Relaxed surfaces of Fe4Si (I4/m)

Miller indices refer to the conventional cell with roughly a = 5.5 Å, c = 3.8 Å. A slab's termination, or an adsorbate's site, needn't be the most stable one. Unless it was free, the lattice is the bulk crystal's, which may come from another functional.

A (110) slab (12 Fe and 3 Si atoms, net moment 31.6 μB), relaxed in r2SCAN with the first 5 atoms held:
15
Lattice="3.8624 0 0 1.9312 3.8766 0 0 0 24.9578" pbc="T T F"
Fe 3.862 3.134 10.947
Fe 3.862 0.742 11.715
Fe 1.931 2.322 12.527
Si 1.931 0 13.269
Fe 3.862 1.554 14.011
Fe 1.931 3.066 7.177
Fe 1.931 0.663 7.907
Fe 3.862 2.233 8.541
Si 1.931 3.861 9.446
Fe 1.931 1.569 10.142
Fe 1.931 3.131 14.823
Fe 1.931 0.751 15.552
Fe 3.862 2.377 16.512
Si 0 0.001 17.153
Fe 1.931 1.442 17.737
